Relaxed structures from a DFT study of SiF2(CH3)2 adsorbed on W(110)

They can include metastable forms and reference structures, such as a clean host or a free molecule. Learned potentials proposed many of the starting structures, and made any amorphous part.

A slab (C2F2H6SiW64), relaxed in rev-vdW-DF2 with the first 32 atoms held:
75
Lattice="10.9878 0 0 -3.6626 10.3594 0 0 0 27.5" pbc="T T F"
W 0 0 6
W 2.747 0 6
W 5.494 0 6
W 8.241 0 6
W -0.916 2.59 6
W 1.831 2.59 6
W 4.578 2.59 6
W 7.325 2.59 6
W -1.831 5.18 6
W 0.916 5.18 6
W 3.663 5.18 6
W 6.41 5.18 6
W -2.747 7.769 6
W 0 7.769 6
W 2.747 7.769 6
W 5.494 7.769 6
W 0.916 1.295 8.243
W 3.663 1.295 8.243
W 6.41 1.295 8.243
W 9.156 1.295 8.243
W 0 3.885 8.243
W 2.747 3.885 8.243
W 5.494 3.885 8.243
W 8.241 3.885 8.243
W -0.916 6.475 8.243
W 1.831 6.475 8.243
W 4.578 6.475 8.243
W 7.325 6.475 8.243
W -1.831 9.064 8.243
W 0.916 9.064 8.243
W 3.663 9.064 8.243
W 6.41 9.064 8.243
W -0.001 0 10.49
W 2.747 0 10.485
W 5.494 0 10.489
W 8.241 0 10.492
W -0.913 2.594 10.495
W 1.829 2.59 10.488
W 4.58 2.589 10.485
W 7.325 2.589 10.49
W -1.831 5.177 10.486
W 0.916 5.18 10.495
W 3.661 5.182 10.488
W 6.409 5.18 10.485
W 0.004 7.769 10.487
W 2.744 7.765 10.495
W 5.494 7.77 10.49
W 8.238 7.771 10.484
W 2.759 3.874 12.633
W -0.928 6.482 12.631
W 0.915 1.286 12.652
W 3.663 1.293 12.658
W 6.409 1.296 12.659
W 9.153 1.291 12.662
W 0.001 3.887 12.682
W 5.495 3.885 12.658
W 8.234 3.883 12.652
W 1.829 6.472 12.687
W 4.587 6.478 12.651
W 7.325 6.475 12.657
W -1.832 9.064 12.657
W 0.915 9.072 12.651
W 3.666 9.07 12.661
W 6.41 9.064 12.66
F 1.732 6.236 15.34
F 0.241 4.101 15.409
H -1.27 6.748 15.706
Si 0.704 5.392 16.283
C -0.772 6.438 16.64
H -1.504 5.884 17.246
H -0.481 7.348 17.186
H 2.533 4.158 17.355
C 1.686 4.761 17.714
H 2.084 5.592 18.313
H 1.066 4.129 18.367

A slab (C2F2H6SiW64), relaxed in rev-vdW-DF2 with the first 32 atoms held:
75
Lattice="10.9878 0 0 -3.6626 10.3594 0 0 0 27.5" pbc="T T F"
W 0 0 6
W 2.747 0 6
W 5.494 0 6
W 8.241 0 6
W -0.916 2.59 6
W 1.831 2.59 6
W 4.578 2.59 6
W 7.325 2.59 6
W -1.831 5.18 6
W 0.916 5.18 6
W 3.663 5.18 6
W 6.41 5.18 6
W -2.747 7.769 6
W 0 7.769 6
W 2.747 7.769 6
W 5.494 7.769 6
W 0.916 1.295 8.243
W 3.663 1.295 8.243
W 6.41 1.295 8.243
W 9.156 1.295 8.243
W 0 3.885 8.243
W 2.747 3.885 8.243
W 5.494 3.885 8.243
W 8.241 3.885 8.243
W -0.916 6.475 8.243
W 1.831 6.475 8.243
W 4.578 6.475 8.243
W 7.325 6.475 8.243
W -1.831 9.064 8.243
W 0.916 9.064 8.243
W 3.663 9.064 8.243
W 6.41 9.064 8.243
W 0 -0.001 10.486
W 2.745 0 10.487
W 5.497 0.004 10.492
W 8.235 0.005 10.491
W -0.915 2.59 10.488
W 1.831 2.591 10.486
W 4.584 2.586 10.492
W 7.323 2.587 10.494
W 0.916 5.18 10.49
W 3.662 5.179 10.486
W 6.41 5.181 10.488
W 9.155 5.178 10.491
W -2.747 7.769 10.49
W 0 7.77 10.489
W 2.747 7.768 10.487
W 5.495 7.77 10.485
W 3.65 1.288 12.643
W 9.169 1.301 12.644
W 5.495 3.899 12.645
W 3.659 9.051 12.644
W 0.915 1.295 12.657
W 6.41 1.294 12.712
W 0.004 3.887 12.659
W 2.749 3.883 12.658
W 8.249 3.896 12.652
W -0.914 6.477 12.664
W 1.832 6.472 12.66
W 4.579 6.475 12.656
W 7.326 6.48 12.659
W -1.834 9.064 12.659
W 0.907 9.053 12.651
W 6.408 9.066 12.656
F 6.457 1.394 15.154
H 3.196 8.693 15.736
H 0.258 10.025 15.822
H 4.56 9.639 16.388
Si 6.113 0.544 16.526
H 3.771 1.299 16.512
C 3.5 9.386 16.538
C 4.283 0.331 16.621
H 3.4 8.857 17.498
H 0.334 10.254 17.59
F 6.598 1.543 17.685

A slab (C2F2H6SiW64), relaxed in rev-vdW-DF2 with the first 32 atoms held:
75
Lattice="10.9878 0 0 -3.6626 10.3594 0 0 0 27.5" pbc="T T F"
W 0 0 6
W 2.747 0 6
W 5.494 0 6
W 8.241 0 6
W -0.916 2.59 6
W 1.831 2.59 6
W 4.578 2.59 6
W 7.325 2.59 6
W -1.831 5.18 6
W 0.916 5.18 6
W 3.663 5.18 6
W 6.41 5.18 6
W -2.747 7.769 6
W 0 7.769 6
W 2.747 7.769 6
W 5.494 7.769 6
W 0.916 1.295 8.243
W 3.663 1.295 8.243
W 6.41 1.295 8.243
W 9.156 1.295 8.243
W 0 3.885 8.243
W 2.747 3.885 8.243
W 5.494 3.885 8.243
W 8.241 3.885 8.243
W -0.916 6.475 8.243
W 1.831 6.475 8.243
W 4.578 6.475 8.243
W 7.325 6.475 8.243
W -1.831 9.064 8.243
W 0.916 9.064 8.243
W 3.663 9.064 8.243
W 6.41 9.064 8.243
W 0 0 10.49
W 2.748 0.002 10.491
W 5.494 -0.001 10.488
W 8.241 0 10.486
W -0.915 2.589 10.485
W 1.831 2.589 10.488
W 4.58 2.593 10.494
W 7.319 2.594 10.491
W -1.83 5.18 10.487
W 0.916 5.18 10.486
W 3.668 5.175 10.492
W 6.407 5.176 10.492
W -2.748 7.769 10.489
W 0 7.769 10.49
W 2.746 7.769 10.486
W 5.494 7.771 10.487
W 6.408 1.282 12.644
W 2.734 3.879 12.645
W 8.253 3.892 12.643
W 4.58 6.489 12.642
W 0.911 1.292 12.659
W 3.655 1.284 12.653
W 9.155 1.296 12.656
W 0 3.884 12.656
W 5.495 3.886 12.712
W -0.913 6.474 12.66
W 1.833 6.473 12.658
W 7.332 6.486 12.651
W -1.833 9.062 12.664
W 0.915 9.06 12.659
W 3.662 9.065 12.657
W 6.409 9.067 12.659
F 5.421 3.839 15.156
H 8.514 4.1 15.717
H 6.623 6.695 15.8
H 7.874 2.572 16.375
C 7.899 3.662 16.52
Si 6.196 4.372 16.512
H 4.983 6.516 16.466
C 6.032 6.207 16.591
H 8.396 3.874 17.479
H 6.388 6.58 17.564
F 5.331 3.706 17.688

A slab (C2F2H6SiW64), relaxed in rev-vdW-DF2 with the first 32 atoms held:
75
Lattice="10.9878 0 0 -3.6626 10.3594 0 0 0 27.5" pbc="T T F"
W 0 0 6
W 2.747 0 6
W 5.494 0 6
W 8.241 0 6
W -0.916 2.59 6
W 1.831 2.59 6
W 4.578 2.59 6
W 7.325 2.59 6
W -1.831 5.18 6
W 0.916 5.18 6
W 3.663 5.18 6
W 6.41 5.18 6
W -2.747 7.769 6
W 0 7.769 6
W 2.747 7.769 6
W 5.494 7.769 6
W 0.916 1.295 8.243
W 3.663 1.295 8.243
W 6.41 1.295 8.243
W 9.156 1.295 8.243
W 0 3.885 8.243
W 2.747 3.885 8.243
W 5.494 3.885 8.243
W 8.241 3.885 8.243
W -0.916 6.475 8.243
W 1.831 6.475 8.243
W 4.578 6.475 8.243
W 7.325 6.475 8.243
W -1.831 9.064 8.243
W 0.916 9.064 8.243
W 3.663 9.064 8.243
W 6.41 9.064 8.243
W 0.001 0.001 10.486
W 8.242 0.001 10.486
W -0.916 2.59 10.49
W 1.831 2.589 10.486
W 4.578 2.591 10.488
W 7.324 2.589 10.49
W -1.83 5.181 10.49
W 0.916 5.178 10.486
W 3.664 5.18 10.486
W 6.41 5.18 10.491
W -2.748 7.769 10.488
W 0.002 7.773 10.493
W 2.741 7.774 10.491
W 5.494 7.769 10.486
W -0.91 10.355 10.492
W 1.829 10.356 10.493
W 3.665 1.31 12.645
W 1.83 6.462 12.644
W -1.845 9.057 12.645
W 3.674 9.071 12.643
W 0.918 1.294 12.657
W 6.417 1.307 12.651
W 9.159 1.295 12.658
W 0.001 3.882 12.658
W 2.748 3.886 12.656
W 5.495 3.89 12.661
W 8.241 3.884 12.664
W -0.924 6.464 12.652
W 4.578 6.476 12.657
W 7.322 6.472 12.66
W 0.917 9.064 12.711
W 6.408 9.063 12.656
F 0.837 9.108 15.161
H 2.306 6.376 15.706
H 3.941 9.137 15.718
H 6.819 0.215 16.42
H 0.668 6.361 16.41
C 1.681 6.772 16.524
Si 1.661 8.616 16.502
C 3.286 9.488 16.533
H 2.1 6.405 17.474
H 3.804 9.297 17.486
F 0.737 9.159 17.697

A slab (C2F2H6SiW64), relaxed in rev-vdW-DF2 with the first 32 atoms held:
75
Lattice="10.9878 0 0 -3.6626 10.3594 0 0 0 27.5" pbc="T T F"
W 0 0 6
W 2.747 0 6
W 5.494 0 6
W 8.241 0 6
W -0.916 2.59 6
W 1.831 2.59 6
W 4.578 2.59 6
W 7.325 2.59 6
W -1.831 5.18 6
W 0.916 5.18 6
W 3.663 5.18 6
W 6.41 5.18 6
W -2.747 7.769 6
W 0 7.769 6
W 2.747 7.769 6
W 5.494 7.769 6
W 0.916 1.295 8.243
W 3.663 1.295 8.243
W 6.41 1.295 8.243
W 9.156 1.295 8.243
W 0 3.885 8.243
W 2.747 3.885 8.243
W 5.494 3.885 8.243
W 8.241 3.885 8.243
W -0.916 6.475 8.243
W 1.831 6.475 8.243
W 4.578 6.475 8.243
W 7.325 6.475 8.243
W -1.831 9.064 8.243
W 0.916 9.064 8.243
W 3.663 9.064 8.243
W 6.41 9.064 8.243
W 5.493 -0.001 10.488
W 8.243 0.003 10.494
W 10.982 0.004 10.492
W 1.833 2.59 10.487
W 4.579 2.59 10.486
W 7.331 2.585 10.491
W 10.07 2.586 10.492
W -1.831 5.181 10.487
W 0.915 5.179 10.489
W 3.662 5.18 10.49
W 6.408 5.18 10.485
W -2.746 7.77 10.486
W 0 7.769 10.49
W 2.748 7.771 10.491
W 5.494 7.769 10.488
W -0.916 10.358 10.486
W 0.929 1.302 12.642
W 6.398 1.289 12.644
W 8.244 3.899 12.643
W 6.408 9.051 12.645
W 3.663 1.295 12.657
W 9.157 1.298 12.712
W 0.008 3.895 12.651
W 2.75 3.886 12.659
W 5.495 3.884 12.656
W -0.917 6.477 12.66
W 1.83 6.473 12.664
W 4.577 6.47 12.659
W 7.324 6.475 12.656
W -1.833 9.066 12.658
W 0.912 9.062 12.659
W 3.655 9.054 12.653
F 9.145 1.221 15.157
H 8.246 4.198 15.714
H 0.364 3.413 15.79
H 0.816 1.819 16.44
H 7.066 3.038 16.377
Si 9.361 2.145 16.507
C 8.071 3.464 16.519
C 0.139 2.675 16.576
H 8.088 4.005 17.477
H 0.358 3.138 17.551
F 9.07 1.1 17.69
